Relaxed point defects in As2SbI9 (P1)

Each is one defect in a periodic cell, named by the atoms that it adds and removes. Nearby atoms may have rearranged, and its site needn't be the most stable one. Unless it was free, the lattice is the bulk crystal's, which may come from another functional.

Ge in place of one As atom (As7GeI36Sb4, charge -1), relaxed in r2SCAN+rVV10:
48
Lattice="12.555 -0.0018 -0.0027 6.276 10.8831 -0.0072 -4.1876 -0.0074 13.5876" pbc="T T T"
Sb 6.275 3.623 0.066
Sb 12.568 7.254 0.182
Ge 6.289 10.88 0.159
I 4.195 2.352 1.719
I 12.449 2.374 1.705
I 8.41 2.478 1.736
I 6.22 6.082 1.7
I 16.82 9.58 1.686
I 8.426 9.77 1.673
I 10.499 5.991 1.77
I 14.701 6.1 1.759
I 12.493 9.685 1.756
I 10.326 1.079 5.054
I 2.111 1.26 5.141
I 4.124 4.694 5.087
I 12.709 4.766 5.074
I 8.319 5.002 5.069
I 6.423 8.484 5.084
I 10.403 8.451 5.138
I 14.553 8.571 5.094
I 6.3 1.149 5.153
As 8.311 -0.005 6.624
As 2.102 3.579 6.619
As 8.403 7.305 6.614
Sb 10.461 3.611 6.915
Sb 4.193 7.248 6.931
As 4.186 0.002 6.996
I 4.132 2.309 8.475
I 8.38 2.347 8.534
I 0.055 2.462 8.519
I 2.148 5.933 8.537
I 6.352 6.145 8.546
I 10.401 6.065 8.514
I 4.063 9.684 8.544
I 8.492 9.668 8.481
I 12.497 9.781 8.474
I 1.997 8.366 11.845
I 2.023 1.091 11.874
I -1.976 1.191 11.888
I 6.22 1.303 11.898
I 8.303 4.677 11.889
I 4.323 4.802 11.869
I -0.077 4.942 11.871
I 10.599 8.473 11.884
I 6.207 8.589 11.853
As -0.108 0 13.42
As 6.31 3.525 13.426
As 12.613 7.334 13.411

Ge in place of one As atom (As7GeI36Sb4, charge +1), loosely relaxed in r2SCAN+rVV10:
48
Lattice="12.555 -0.0018 -0.0027 6.276 10.8831 -0.0072 -4.1876 -0.0074 13.5876" pbc="T T T"
Sb 6.269 3.622 0.118
Sb 12.573 7.258 0.12
As 6.285 10.878 0.212
I 12.491 2.28 1.729
I 8.426 2.491 1.735
I 10.54 5.958 1.739
I 6.201 6.088 1.705
I 12.444 9.683 1.723
I 16.858 9.664 1.67
I 8.325 9.756 1.662
I 4.217 2.335 1.763
I 14.713 6.183 1.772
I 10.308 1.062 5.07
I 4.125 4.747 5.121
I 12.704 4.699 5.06
I 8.333 4.999 5.059
I 10.403 8.442 5.116
I 6.418 8.483 5.091
I 14.532 8.611 5.071
I 6.334 1.167 5.15
I 2.171 1.251 5.172
Ge 8.3 0.001 6.586
As 8.41 7.296 6.569
As 2.115 3.574 6.662
Sb 10.483 3.617 6.913
Sb 4.18 7.255 6.929
As 4.167 0 6.996
I 12.596 9.816 8.448
I 8.356 2.245 8.487
I 4.141 2.297 8.487
I 0.062 2.456 8.533
I 2.146 5.936 8.545
I 10.37 6.018 8.524
I 8.542 9.665 8.49
I 3.945 9.757 8.524
I 6.308 6.196 8.554
I 10.602 8.462 11.84
I 6.204 8.605 11.823
I 1.967 1.09 11.873
I 4.343 4.745 11.852
I 8.295 4.698 11.862
I -0.054 4.989 11.871
I 2.027 8.448 11.912
I -2.068 1.179 11.966
I 6.294 1.245 11.955
As -0.068 0.004 13.415
As 6.274 3.561 13.409
As 12.604 7.297 13.396

Ge in place of one As atom (As7GeI36Sb4, atomic moments summing to 0.7 μB), relaxed in r2SCAN+rVV10:
48
Lattice="12.555 -0.0018 -0.0027 6.276 10.8831 -0.0072 -4.1876 -0.0074 13.5876" pbc="T T T"
Sb 6.274 3.617 0.116
Sb 12.569 7.257 0.142
As 6.281 10.877 0.194
I 12.504 2.293 1.692
I 4.19 2.353 1.727
I 8.412 2.469 1.734
I 6.223 6.083 1.7
I 14.731 6.15 1.745
I 12.44 9.689 1.745
I 16.865 9.669 1.675
I 8.322 9.763 1.661
I 10.526 5.942 1.76
I 10.348 1.121 5.048
I 4.13 4.714 5.109
I 12.715 4.738 5.052
I 8.318 4.997 5.074
I 6.411 8.488 5.098
I 10.395 8.451 5.123
I 14.588 8.565 5.05
I 6.279 1.162 5.156
I 2.125 1.26 5.154
Ge 8.321 0.002 6.604
As 2.105 3.571 6.619
As 8.405 7.307 6.622
Sb 10.449 3.6 6.904
Sb 4.175 7.275 6.934
As 4.22 -0.006 6.998
I 4.137 2.296 8.487
I 8.368 2.333 8.529
I 0.045 2.463 8.529
I 2.141 5.948 8.55
I 10.386 6.066 8.504
I 6.341 6.161 8.543
I 8.495 9.659 8.471
I 12.519 9.781 8.481
I 4.042 9.703 8.561
I 4.35 4.743 11.844
I 1.964 1.082 11.861
I -2.067 1.155 11.944
I 6.295 1.249 11.948
I 8.302 4.694 11.884
I -0.054 4.998 11.855
I 2.013 8.457 11.897
I 10.59 8.476 11.879
I 6.208 8.583 11.855
As -0.066 -0.004 13.413
As 6.288 3.569 13.414
As 12.59 7.293 13.397
